Relaxed crystal structures

CaLaAgF6 (P3), relaxed in r2SCAN:
{"group": "P3", "cell": {"a": 6.218, "c": 3.694}, "sites": [["Ag", "1a", 0, 0, 0], ["Ca", "1b", "1/3", "2/3", 0.398], ["La", "1c", "2/3", "1/3", 0.8902], ["F", "3d", 0.0885, 0.6808, 0.8964], ["F", "3d", 0.3902, 0.0828, 0.3924]]}

CaLaAgF6 (P-6), relaxed in r2SCAN:
{"group": "P-6", "cell": {"a": 6.22, "c": 3.682}, "sites": [["Ag", "1a", 0, 0, 0], ["Ca", "1d", "1/3", "2/3", 0.5], ["La", "1e", "2/3", "1/3", 0], ["F", "3j", 0.0889, 0.6797, 0], ["F", "3k", 0.388, 0.0834, 0.5]]}

Ca2LaAgF8 (P4/mmm), relaxed in r2SCAN:
{"group": "P4/mmm", "cell": {"a": 5.566, "c": 5.661}, "sites": [["La", "1a", 0, 0, 0], ["Ag", "1c", 0.5, 0.5, 0], ["Ca", "2e", 0, 0.5, 0.5], ["F", "8r", 0.2423, 0.2423, 0.2637]]}
